Relaxed surfaces of Cu5Au6 (Immm)

Miller indices refer to the conventional cell with roughly a = 4.0 Å, b = 6.7 Å, c = 12.0 Å. A slab's termination, or an adsorbate's site, needn't be the most stable one. Unless it was free, the lattice is the bulk crystal's, which may come from another functional.

A (123) slab (30 Au and 25 Cu atoms), relaxed in LDA:
55
Lattice="7.0933 0 0 1.1459 10.3948 0 0 0 23.0947" pbc="T T F"
Au 2.218 0.572 7.128
Cu 5.162 6.712 7.129
Au 7.161 2.318 7.18
Cu 2.648 3.099 7.158
Au 5.011 4.055 7.243
Cu 4.737 1.441 7.286
Au 2.784 5.73 7.265
Cu 3.049 8.376 7.252
Au 5.55 9.233 7.258
Cu 7.999 10.132 7.287
Au 7.651 7.518 7.388
Au 1.302 3.934 9.175
Au 6.301 5.704 9.209
Cu 4.229 9.967 9.306
Cu 0.945 1.28 9.354
Cu 5.941 3.018 9.416
Cu 1.699 6.457 9.435
Au 4.132 7.393 9.408
Au 5.555 0.295 9.537
Au 3.474 2.115 9.458
Cu 3.834 4.759 9.471
Au 1.807 9.024 9.468
Cu 2.008 2.797 11.411
Cu 6.995 4.471 11.422
Au 5.297 8.924 11.431
Au 1.967 0.215 11.517
Cu 4.906 6.213 11.547
Au 7.368 7.108 11.452
Au 6.698 1.815 11.577
Au 2.443 5.317 11.643
Au 4.514 3.501 11.663
Cu 2.816 7.955 11.672
Cu 7.804 9.628 11.684
Au 3.11 1.736 13.557
Au 0.911 3.402 13.627
Cu 5.977 7.667 13.624
Au 6.337 10.311 13.636
Cu 0.627 0.75 13.741
Au 5.679 5.033 13.687
Cu 1.019 5.969 13.659
Cu 3.87 9.407 13.678
Cu 5.582 2.458 13.789
Au 3.51 6.721 13.886
Au 1.415 8.491 13.92
Au 2.16 4.907 15.707
Cu 3.928 0.589 15.808
Cu 1.812 2.294 15.807
Au 4.262 3.192 15.837
Cu 6.762 4.049 15.842
Au 7.027 6.695 15.83
Au 4.8 8.37 15.852
Cu 7.163 9.326 15.937
Au 2.65 10.107 15.915
Au 6.447 1.458 15.967
Cu 4.649 5.714 15.965

A (011) slab (12 Au and 10 Cu atoms), relaxed in LDA:
22
Lattice="3.9393 0 0 1.9697 6.8143 0 0 0 25.1935" pbc="T T F"
Au 3.941 4.315 7.296
Cu 3.941 6.771 7.732
Au 1.972 2.594 8.03
Cu 1.971 5.211 8.626
Au 3.941 0.956 9.017
Cu 3.942 3.478 9.69
Au 3.94 6.05 10.222
Cu 1.97 1.88 10.577
Au 1.971 4.446 11.272
Cu 3.94 0.219 11.523
Au 3.939 2.728 12.158
Au 1.97 0.868 13.035
Cu 1.969 3.377 13.67
Au 1.968 5.964 13.921
Cu 3.939 1.716 14.617
Au 3.938 4.36 14.971
Cu 1.967 0.118 15.504
Au 1.968 2.64 16.177
Cu 1.968 5.2 16.568
Au 3.937 1.002 17.164
Cu 3.937 3.639 17.461
Au 3.938 6.095 17.898

A (031) slab (60 Au and 50 Cu atoms), relaxed in LDA:
110
Lattice="7.8786 0 0 1.9697 17.9813 0 0 0 25.4701" pbc="T T F"
Au 1.991 8.162 7.387
Au 5.886 8.154 7.388
Cu 1.966 17.613 7.509
Au 3.935 6.302 7.562
Au 7.881 6.364 7.585
Au 2.073 0.996 7.835
Au 5.952 4.524 7.839
Au 5.802 0.986 7.867
Au 1.923 4.515 7.855
Au 7.873 2.648 7.952
Au 3.94 2.809 8.06
Cu 4.012 16.608 8.374
Cu 7.799 16.589 8.358
Cu 1.966 10.202 8.748
Cu 5.907 10.204 8.737
Cu 3.94 8.467 9.027
Cu 7.877 8.51 9.002
Cu 1.965 15.886 9.26
Cu 1.978 6.582 9.403
Cu 5.901 6.578 9.409
Cu 5.907 15.744 9.403
Cu 7.872 4.691 9.624
Au 3.9 14.29 9.581
Au 7.91 14.283 9.582
Au 3.925 0.268 9.738
Cu 3.946 4.789 9.652
Cu 1.939 2.711 9.793
Cu 5.937 2.743 9.787
Au 7.901 0.451 9.905
Au 1.969 12.479 9.923
Au 5.904 12.511 9.875
Au 3.948 10.677 10.316
Au 7.867 10.689 10.322
Cu 3.922 16.555 10.776
Cu 7.895 16.554 10.77
Au 1.965 8.71 10.875
Au 5.912 8.712 10.881
Au 7.878 6.84 11.219
Au 3.939 6.855 11.259
Au 1.965 4.885 11.366
Au 5.913 4.888 11.385
Cu 5.917 14.549 11.435
Cu 1.961 14.646 11.364
Au 3.937 2.875 11.494
Au 7.88 2.86 11.545
Au 5.875 0.97 11.808
Cu 3.939 12.83 11.77
Cu 7.876 12.836 11.794
Au 2.003 0.961 11.864
Cu 1.962 11.04 12.129
Cu 5.913 11.066 12.121
Cu 3.934 9.195 12.44
Cu 7.883 9.196 12.44
Au 1.972 17.045 12.423
Au 5.906 17.011 12.393
Cu 3.935 4.984 13.03
Cu 7.884 4.984 13.03
Au 3.937 15.116 13.047
Au 7.882 15.15 13.077
Cu 1.977 3.14 13.341
Cu 5.905 3.113 13.349
Au 1.937 13.218 13.606
Cu 3.942 1.344 13.676
Cu 7.879 1.35 13.7
Au 5.943 13.209 13.662
Au 3.938 11.319 13.925
Au 7.881 11.305 13.976
Cu 7.87 17.611 14.035
Au 1.974 9.295 14.105
Au 5.905 9.292 14.085
Cu 3.948 17.515 14.106
Au 7.879 7.324 14.211
Au 3.939 7.339 14.251
Au 1.974 5.47 14.595
Au 5.906 5.467 14.589
Cu 1.987 15.605 14.694
Cu 5.892 15.606 14.701
Au 3.951 3.49 15.148
Au 7.87 3.502 15.155
Au 1.97 1.7 15.547
Au 5.914 1.668 15.595
Au 3.917 13.729 15.566
Cu 5.881 11.436 15.683
Cu 2 11.468 15.677
Au 7.892 13.911 15.733
Cu 7.872 9.39 15.819
Cu 3.946 9.488 15.846
Au 2.009 17.871 15.889
Au 5.877 17.877 15.888
Cu 1.962 7.598 16.067
Cu 5.916 7.601 16.061
Cu 7.881 16.417 16.067
Cu 3.944 16.275 16.21
Cu 7.878 5.712 16.443
Cu 3.941 5.67 16.468
Cu 1.973 3.977 16.722
Cu 5.911 3.976 16.733
Cu 1.897 15.553 17.096
Cu 5.988 15.572 17.112
Au 7.878 11.37 17.41
Au 3.945 11.531 17.518
Au 2.016 9.665 17.615
Au 5.865 9.655 17.631
Au 1.866 13.184 17.636
Au 6.016 13.194 17.604
Au 3.937 7.816 17.885
Au 7.883 7.878 17.908
Cu 3.943 14.548 17.961
Au 1.948 6.017 18.084
Au 5.932 6.025 18.082

A (112) slab (24 Au and 20 Cu atoms), relaxed in LDA:
44
Lattice="7.0933 0 0 2.2398 7.6023 0 0 0 25.5271" pbc="T T F"
Au 3.958 3.361 7.225
Cu 6.324 4.328 7.378
Au 1.697 4.935 7.751
Cu 4.271 5.874 7.9
Au 6.789 6.714 8.028
Au 2.422 0.812 8.348
Cu 9.291 7.486 8.411
Cu 4.964 1.537 8.798
Au 7.372 2.472 8.811
Cu 2.722 3.17 9.347
Au 5.212 4.052 9.625
Au 2.913 5.66 10.138
Cu 5.324 6.649 10.154
Au 7.824 7.285 10.632
Cu 0.98 0.708 10.672
Au 3.53 1.439 11.07
Cu 6.011 2.286 11.292
Au 1.324 3.262 11.425
Cu 3.896 3.959 11.884
Au 6.359 5.016 11.921
Cu 1.752 5.622 12.394
Au 4.181 6.59 12.49
Au 6.724 0.5 13.037
Cu 2.059 1.469 13.133
Au 4.546 2.075 13.606
Cu 7.009 3.132 13.643
Au 2.488 3.829 14.102
Cu 4.894 4.805 14.235
Au 7.374 5.651 14.458
Cu 2.832 6.382 14.855
Au 5.321 7.408 14.895
Cu 5.581 0.442 15.373
Au 0.898 1.431 15.389
Au 5.693 3.039 15.902
Cu 8.183 3.92 16.18
Au 3.533 4.619 16.716
Cu 5.941 5.553 16.729
Cu 3.854 7.207 17.116
Au 8.483 6.278 17.179
Au 4.116 0.377 17.499
Cu 6.634 1.216 17.627
Au 2.115 2.156 17.776
Cu 4.581 2.763 18.149
Au 6.947 3.729 18.302
